Relaxed structures from a DFT study of the gas-phase protolysis TiI4 + (CH3)2NNH2 → Ti(CH3N(CH3)NH)I3 + HI

They can include metastable forms and fragments. Learned potentials proposed many of the starting structures.

A free molecule (2 C, 7 H, 3 I, 2 N and 1 Ti atoms, singlet), relaxed in ωB97X-D3(BJ):
15
pbc="F F F"
Ti 1.331 -0.468 -1.015
C -0.33 -0.306 1.521
H -1.024 -1.157 1.525
H 0.661 -0.655 1.843
H -0.69 0.479 2.208
N -0.234 0.22 0.157
C -1.519 0.591 -0.445
H -2.006 1.385 0.146
H -1.337 0.951 -1.465
H -2.16 -0.301 -0.481
N 0.826 1.081 -0.105
H 1.122 1.689 0.648
I 0.146 -2.768 -1.12
I 1.617 0.207 -3.441
I 3.597 -0.949 0.023

The reactants' complex (2 C, 8 H, 4 I, 2 N and 1 Ti atoms, singlet), relaxed in ωB97X-D3(BJ):
17
pbc="F F F"
Ti 1.052 -0.864 1.193
I 2.53 -2.155 2.844
I -0.689 -0.489 3.137
I 0.326 -2.985 -0.06
I 3.244 0.026 0.026
C -1.727 0.102 -0.225
H -2.045 0.005 0.818
H -2.034 -0.801 -0.768
H -2.179 0.994 -0.691
N -0.26 0.173 -0.306
C 0.148 0.364 -1.707
H -0.361 1.244 -2.136
H 1.236 0.473 -1.772
H -0.144 -0.543 -2.253
N 0.323 1.115 0.599
H -0.372 1.583 1.172
H 0.952 1.76 0.132
